Relaxed crystal structures

NiZr3N3 (P4/mmm), relaxed in r2SCAN:
{"group": "P4/mmm", "cell": {"a": 3.224, "c": 8.155}, "sites": [["Ni", "1a", 0, 0, 0], ["Zr", "2h", 0.5, 0.5, 0.2073], ["Zr", "1b", 0, 0, 0.5], ["N", "2g", 0, 0, 0.2311], ["N", "1d", 0.5, 0.5, 0.5]]}
